Relaxed surfaces of In3AlAs4 (P-43m)

Miller indices refer to the conventional cell with roughly a = 6.1 Å. A slab's termination, or an adsorbate's site, needn't be the most stable one. Unless it was free, the lattice is the bulk crystal's, which may come from another functional.

A (100) slab (2 Al, 8 As and 6 In atoms), relaxed in RPBE:
16
Lattice="6.1282 0 0 0 6.1282 0 0 0 26.5965" pbc="T T F"
In 3.064 0 8.408
As 4.95 1.67 8.663
As 1.178 4.458 8.663
Al 0 0 10.236
In 3.064 3.064 10.194
As 1.477 1.455 11.7
As 4.652 4.673 11.7
In 3.064 0 13.319
In 0 3.064 13.278
As 4.673 1.477 14.897
As 1.455 4.652 14.897
Al 0 0 16.36
In 3.064 3.064 16.402
As 1.67 1.178 17.934
As 4.458 4.95 17.934
In 0 3.064 18.189

A (100) slab with C added as an adsorbate (2 Al, 8 As, 1 C and 6 In atoms), relaxed in RPBE with the first 11 atoms held:
17
Lattice="6.1282 0 0 0 6.1282 0 0 0 26.5965" pbc="T T F"
In 3.064 0 7.158
As 4.95 1.67 7.413
As 1.178 4.458 7.413
In 3.064 3.064 8.944
Al 0 0 8.986
As 1.477 1.455 10.45
As 4.652 4.673 10.45
In 0 3.064 12.028
In 3.064 0 12.069
As 4.673 1.477 13.647
As 1.455 4.652 13.647
Al 0.142 0.206 15.139
In 2.989 2.905 15.084
C 1.489 1.356 16.192
As 4.404 4.919 16.453
In 0.607 3.532 17.062
As 2.233 0.057 17.427

A (100) slab with C added as an adsorbate (2 Al, 8 As, 1 C and 6 In atoms), relaxed in RPBE with the first 11 atoms held:
17
Lattice="6.1282 0 0 0 6.1282 0 0 0 26.5965" pbc="T T F"
In 3.064 0 7.158
As 4.95 1.67 7.413
As 1.178 4.458 7.413
In 3.064 3.064 8.944
Al 0 0 8.986
As 1.477 1.455 10.45
As 4.652 4.673 10.45
In 0 3.064 12.028
In 3.064 0 12.069
As 4.673 1.477 13.647
As 1.455 4.652 13.647
In 3.04 3.014 15.146
Al 6.092 6.118 15.096
As 1.722 1.133 16.657
As 4.429 4.897 16.663
C 2.712 5.673 16.836
In 1.426 4.243 18.341

A (100) slab with C added as an adsorbate (2 Al, 8 As, 1 C and 6 In atoms), relaxed in RPBE with the first 11 atoms held:
17
Lattice="6.1282 0 0 0 6.1282 0 0 0 26.5965" pbc="T T F"
In 3.064 0 7.158
As 4.95 1.67 7.413
As 1.178 4.458 7.413
In 3.064 3.064 8.944
Al 0 0 8.986
As 1.477 1.455 10.45
As 4.652 4.673 10.45
In 0 3.064 12.028
In 3.064 0 12.069
As 4.673 1.477 13.647
As 1.455 4.652 13.647
In 3.295 3.313 15.046
Al 0.029 0.025 15.168
C 1.231 1.147 16.324
As 4.521 4.975 16.724
As 2.895 0.976 16.987
In 5.915 2.42 17.995

A (100) slab (2 Al, 8 As and 6 In atoms), relaxed in RPBE with the first 11 atoms held:
16
Lattice="6.1282 0 0 0 6.1282 0 0 0 26.5965" pbc="T T F"
In 3.064 0 7.158
As 4.95 1.67 7.413
As 1.178 4.458 7.413
In 3.064 3.064 8.944
Al 0 0 8.986
As 1.477 1.455 10.45
As 4.652 4.673 10.45
In 0 3.064 12.028
In 3.064 0 12.069
As 4.673 1.477 13.647
As 1.455 4.652 13.647
Al 0.002 0.004 15.081
In 3.098 3.096 15.191
As 2.052 0.852 16.611
As 4.091 5.303 16.627
In 0.412 5.347 18.447
